Relaxed structures from a DFT study of (CH3)3CNH adsorbed on Mo/Si-terminated tetragonal MoSi2(110)

They can include metastable forms and reference structures, such as a clean host or a free molecule. Learned potentials proposed many of the starting structures, and made any amorphous part.

A slab (C4H10Mo28NSi56), relaxed in rev-vdW-DF2 with the first 42 atoms held:
99
Lattice="12.0174 0 0 -6.0044 10.4182 0 0 0 25" pbc="T T F"
Si 10.746 0.245 6
Mo 8.155 0.744 6
Si 5.564 1.243 6
Si 3.021 1.733 6
Mo 0.43 2.232 6
Si 9.857 2.732 6
Si 7.314 3.222 6
Mo 4.723 3.721 6
Si 2.132 4.22 6
Si -0.411 4.71 6
Mo -3.002 5.209 6
Si 6.424 5.708 6
Si 3.881 6.198 6
Mo 1.29 6.697 6
Si -1.301 7.197 6
Si -3.844 7.686 6
Mo 5.583 8.186 6
Si 2.992 8.685 6
Si 0.449 9.175 6
Mo -2.142 9.674 6
Si -4.733 10.173 6
Mo 0 0 8.274
Si 9.426 0.499 8.274
Si 6.884 0.989 8.274
Mo 4.293 1.488 8.274
Si 1.702 1.988 8.274
Si -0.841 2.477 8.274
Mo 8.585 2.977 8.274
Si 5.994 3.476 8.274
Si 3.451 3.966 8.274
Mo 0.86 4.465 8.274
Si -1.731 4.964 8.274
Si 7.744 5.454 8.274
Mo 5.153 5.953 8.274
Si 2.562 6.452 8.274
Si 0.019 6.942 8.274
Mo -2.572 7.441 8.274
Si 6.854 7.941 8.274
Si 4.312 8.431 8.274
Mo 1.721 8.93 8.274
Si -0.871 9.429 8.274
Si -3.413 9.919 8.274
Mo 8.156 0.745 10.518
Mo 0.43 2.227 10.518
Mo 4.723 3.735 10.529
Mo 9.012 5.208 10.522
Mo 1.28 6.691 10.513
Mo 5.589 8.188 10.539
Si 2.976 8.687 10.533
Mo -2.137 9.677 10.504
Si 10.749 0.247 10.595
Si 5.57 1.25 10.564
Si 3.023 1.737 10.563
Si 9.855 2.73 10.567
Si 7.313 3.223 10.578
Si 2.132 4.217 10.576
Si -0.414 4.701 10.567
Si 6.425 5.714 10.575
Si 3.872 6.196 10.565
Si -1.296 7.193 10.562
Si -3.836 7.694 10.557
Si 0.439 9.176 10.56
Si -4.746 10.176 10.588
Mo 4.307 1.496 12.71
Mo 8.596 2.971 12.729
Mo 0.845 4.437 12.722
Mo 5.13 5.976 12.74
Mo -2.564 7.451 12.701
Si 4.229 8.426 12.699
Mo 1.703 8.918 12.697
Si 6.917 0.971 12.834
Si 1.693 1.976 12.828
Si -0.823 2.424 12.808
Si 5.961 3.49 12.839
Si 3.469 3.939 12.843
Si -1.74 4.977 12.82
Si 7.784 5.437 12.834
Si 2.506 6.439 12.823
Si 0.041 6.927 12.838
Si -0.888 9.44 12.826
Si -3.35 9.931 12.756
Mo 6.023 10.395 12.799
Si 9.386 0.49 12.854
Si 6.897 7.828 12.94
N 6.552 8.754 14.498
H 4.732 6.567 14.79
H -4.558 9.121 14.817
H 3.798 8.857 15.307
H 6.41 6.121 15.405
C 5.513 6.728 15.587
C 5.851 8.221 15.734
C 4.591 9.027 16.051
H 4.814 10.105 16.061
H 5.029 6.353 16.504
H -4.24 7.809 16.68
C 6.853 8.37 16.89
H 4.194 8.739 17.037
H -4.907 9.43 17.042
H 6.423 7.988 17.827

A slab (C4H10Mo28NSi56), relaxed in rev-vdW-DF2 with the first 42 atoms held:
99
Lattice="12.0174 0 0 -6.0044 10.4182 0 0 0 25" pbc="T T F"
Si 10.746 0.245 6
Mo 8.155 0.744 6
Si 5.564 1.243 6
Si 3.021 1.733 6
Mo 0.43 2.232 6
Si 9.857 2.732 6
Si 7.314 3.222 6
Mo 4.723 3.721 6
Si 2.132 4.22 6
Si -0.411 4.71 6
Mo -3.002 5.209 6
Si 6.424 5.708 6
Si 3.881 6.198 6
Mo 1.29 6.697 6
Si -1.301 7.197 6
Si -3.844 7.686 6
Mo 5.583 8.186 6
Si 2.992 8.685 6
Si 0.449 9.175 6
Mo -2.142 9.674 6
Si -4.733 10.173 6
Mo 0 0 8.274
Si 9.426 0.499 8.274
Si 6.884 0.989 8.274
Mo 4.293 1.488 8.274
Si 1.702 1.988 8.274
Si -0.841 2.477 8.274
Mo 8.585 2.977 8.274
Si 5.994 3.476 8.274
Si 3.451 3.966 8.274
Mo 0.86 4.465 8.274
Si -1.731 4.964 8.274
Si 7.744 5.454 8.274
Mo 5.153 5.953 8.274
Si 2.562 6.452 8.274
Si 0.019 6.942 8.274
Mo -2.572 7.441 8.274
Si 6.854 7.941 8.274
Si 4.312 8.431 8.274
Mo 1.721 8.93 8.274
Si -0.871 9.429 8.274
Si -3.413 9.919 8.274
Mo 8.164 0.75 10.514
Mo 0.432 2.233 10.523
Mo 4.722 3.707 10.528
Mo -3.002 5.215 10.519
Mo 1.29 6.697 10.518
Mo 5.577 8.183 10.503
Si 0.465 9.171 10.533
Mo -2.149 9.671 10.538
Si 10.741 0.249 10.562
Si 5.57 1.246 10.56
Si 3.018 1.729 10.579
Si 9.86 2.741 10.567
Si 7.313 3.225 10.576
Si 2.133 4.218 10.579
Si -0.409 4.711 10.568
Si 6.423 5.705 10.563
Si 3.875 6.191 10.564
Si -1.302 7.194 10.595
Si -3.829 7.685 10.588
Si 3.001 8.683 10.562
Si -4.74 10.167 10.557
Mo 4.315 1.466 12.736
Mo 8.601 3.005 12.722
Mo 0.85 4.47 12.729
Mo 5.137 5.947 12.709
Mo 1.735 8.942 12.701
Si -0.79 9.428 12.695
Mo 6.005 10.406 12.701
Si 9.404 0.515 12.84
Si 6.938 1.003 12.807
Si -0.83 2.463 12.822
Si 5.976 3.506 12.842
Si 3.486 3.948 12.844
Si -1.748 5.018 12.808
Si 7.753 5.466 12.827
Si 2.53 6.47 12.835
Mo -2.578 7.466 12.799
Si 6.79 7.927 12.751
Si 4.328 8.42 12.825
Si 1.664 2.007 12.85
Si 0.062 6.95 12.86
Si -3.461 10.042 12.947
N -3.119 9.101 14.494
H -4.019 8.701 14.794
H 3.907 1.199 14.91
H 5.407 0.16 15.133
C 4.426 0.424 15.543
H -0.859 8.174 15.736
C -2.483 9.619 15.765
H 1.774 0.432 16.217
C -1.671 8.493 16.408
H 4.599 0.935 16.504
H -2.311 7.62 16.609
C -3.645 10.04 16.681
H -4.321 9.192 16.872
H -1.227 8.826 17.359
H -3.264 10.394 17.65

A slab (C4H10Mo28NSi56), relaxed in rev-vdW-DF2 with the first 42 atoms held:
99
Lattice="12.0174 0 0 -6.0044 10.4182 0 0 0 25" pbc="T T F"
Si 10.746 0.245 6
Mo 8.155 0.744 6
Si 5.564 1.243 6
Si 3.021 1.733 6
Mo 0.43 2.232 6
Si 9.857 2.732 6
Si 7.314 3.222 6
Mo 4.723 3.721 6
Si 2.132 4.22 6
Si -0.411 4.71 6
Mo -3.002 5.209 6
Si 6.424 5.708 6
Si 3.881 6.198 6
Mo 1.29 6.697 6
Si -1.301 7.197 6
Si -3.844 7.686 6
Mo 5.583 8.186 6
Si 2.992 8.685 6
Si 0.449 9.175 6
Mo -2.142 9.674 6
Si -4.733 10.173 6
Mo 0 0 8.274
Si 9.426 0.499 8.274
Si 6.884 0.989 8.274
Mo 4.293 1.488 8.274
Si 1.702 1.988 8.274
Si -0.841 2.477 8.274
Mo 8.585 2.977 8.274
Si 5.994 3.476 8.274
Si 3.451 3.966 8.274
Mo 0.86 4.465 8.274
Si -1.731 4.964 8.274
Si 7.744 5.454 8.274
Mo 5.153 5.953 8.274
Si 2.562 6.452 8.274
Si 0.019 6.942 8.274
Mo -2.572 7.441 8.274
Si 6.854 7.941 8.274
Si 4.312 8.431 8.274
Mo 1.721 8.93 8.274
Si -0.871 9.429 8.274
Si -3.413 9.919 8.274
Mo 8.162 0.748 10.537
Si 5.548 1.247 10.534
Mo 0.436 2.235 10.503
Mo 4.723 3.722 10.518
Mo 9.015 5.203 10.519
Mo 1.291 6.71 10.527
Mo 5.58 8.185 10.523
Mo -2.151 9.668 10.514
Si 10.752 0.252 10.559
Si 3.012 1.735 10.562
Si 9.842 2.733 10.588
Si 7.315 3.224 10.595
Si 2.138 4.227 10.563
Si -0.41 4.713 10.563
Si 6.422 5.707 10.568
Si 3.88 6.201 10.579
Si -1.3 7.194 10.575
Si -3.847 7.678 10.568
Si 2.995 8.69 10.579
Si 0.443 9.172 10.56
Si -4.729 10.169 10.562
Mo 0.007 0.013 12.701
Si 6.806 0.99 12.697
Mo 4.278 1.476 12.7
Si -0.776 2.493 12.748
Mo 0.876 4.471 12.708
Mo 5.164 5.948 12.729
Mo -2.587 7.415 12.722
Mo 1.696 8.951 12.734
Si 1.686 1.998 12.825
Mo 8.591 2.954 12.8
Si 3.484 3.949 12.835
Si -1.74 4.953 12.828
Si 7.761 5.4 12.808
Si 2.527 6.472 12.843
Si 0.037 6.913 12.841
Si 6.842 7.956 12.822
Si -0.923 9.416 12.807
Si -3.391 9.904 12.84
Si 5.952 3.468 12.861
Si 4.346 8.411 12.854
Si 9.47 0.372 12.956
N 9.143 1.332 14.496
H 10.05 1.728 14.783
H 1.984 9.283 14.95
H 6.573 0.006 15.17
C 1.53 10.097 15.581
C 8.525 0.834 15.782
H 7.005 2.388 15.823
H 4.198 9.904 16.154
C 7.813 2.006 16.465
C 9.689 0.326 16.649
H 1.33 9.615 16.552
H 8.519 2.829 16.652
H 10.428 1.125 16.823
H 7.381 1.694 17.427
H 3.318 10.402 17.628

A slab (C4H10Mo28NSi56), relaxed in rev-vdW-DF2 with the first 42 atoms held:
99
Lattice="12.0174 0 0 -6.0044 10.4182 0 0 0 25" pbc="T T F"
Si 10.746 0.245 6
Mo 8.155 0.744 6
Si 5.564 1.243 6
Si 3.021 1.733 6
Mo 0.43 2.232 6
Si 9.857 2.732 6
Si 7.314 3.222 6
Mo 4.723 3.721 6
Si 2.132 4.22 6
Si -0.411 4.71 6
Mo -3.002 5.209 6
Si 6.424 5.708 6
Si 3.881 6.198 6
Mo 1.29 6.697 6
Si -1.301 7.197 6
Si -3.844 7.686 6
Mo 5.583 8.186 6
Si 2.992 8.685 6
Si 0.449 9.175 6
Mo -2.142 9.674 6
Si -4.733 10.173 6
Mo 0 0 8.274
Si 9.426 0.499 8.274
Si 6.884 0.989 8.274
Mo 4.293 1.488 8.274
Si 1.702 1.988 8.274
Si -0.841 2.477 8.274
Mo 8.585 2.977 8.274
Si 5.994 3.476 8.274
Si 3.451 3.966 8.274
Mo 0.86 4.465 8.274
Si -1.731 4.964 8.274
Si 7.744 5.454 8.274
Mo 5.153 5.953 8.274
Si 2.562 6.452 8.274
Si 0.019 6.942 8.274
Mo -2.572 7.441 8.274
Si 6.854 7.941 8.274
Si 4.312 8.431 8.274
Mo 1.721 8.93 8.274
Si -0.871 9.429 8.274
Si -3.413 9.919 8.274
Mo 8.155 0.745 10.513
Mo 0.436 2.251 10.53
Mo 4.723 3.724 10.521
Mo -3 5.208 10.526
Mo 1.285 6.677 10.533
Mo 5.582 8.185 10.513
Mo -2.143 9.675 10.511
Si 10.745 0.241 10.564
Si 5.567 1.243 10.563
Si 3.022 1.732 10.562
Si 9.853 2.731 10.556
Si 7.309 3.22 10.577
Si 2.127 4.219 10.582
Si -0.399 4.709 10.602
Si 6.427 5.71 10.573
Si 3.884 6.2 10.559
Si -1.304 7.199 10.561
Si -3.848 7.69 10.566
Si 2.991 8.686 10.564
Si 0.448 9.178 10.565
Si -4.733 10.172 10.564
Mo 0.007 0.02 12.711
Mo 4.296 1.488 12.706
Mo 8.593 2.963 12.716
Mo 5.143 5.965 12.715
Mo -2.578 7.452 12.713
Mo 1.713 8.911 12.713
Si 9.389 0.485 12.833
Si 6.912 0.992 12.823
Si 1.696 1.95 12.82
Si -0.869 2.416 12.787
Si 3.486 3.961 12.804
Si -1.797 4.98 12.814
Si 2.582 6.503 12.8
Si 0.009 7.012 12.808
Si 6.822 7.944 12.828
Si 4.346 8.442 12.833
Si -0.906 9.436 12.831
Si -3.386 9.927 12.829
Si 5.95 3.483 12.868
Mo 0.859 4.463 12.939
Si 7.767 5.449 12.853
N 0.637 4.553 14.923
H -0.261 4.995 15.163
H 2.561 2.619 15.5
H 3.326 4.232 15.536
C 2.625 3.564 16.06
C 1.255 4.213 16.22
H 0.18 2.321 16.354
H 2.056 6.224 16.488
C 0.304 3.243 16.943
C 1.396 5.521 17.019
H 3.049 3.342 17.051
H -0.689 3.7 17.081
H 0.416 6.004 17.154
H 0.699 2.976 17.935
H 1.821 5.325 18.015
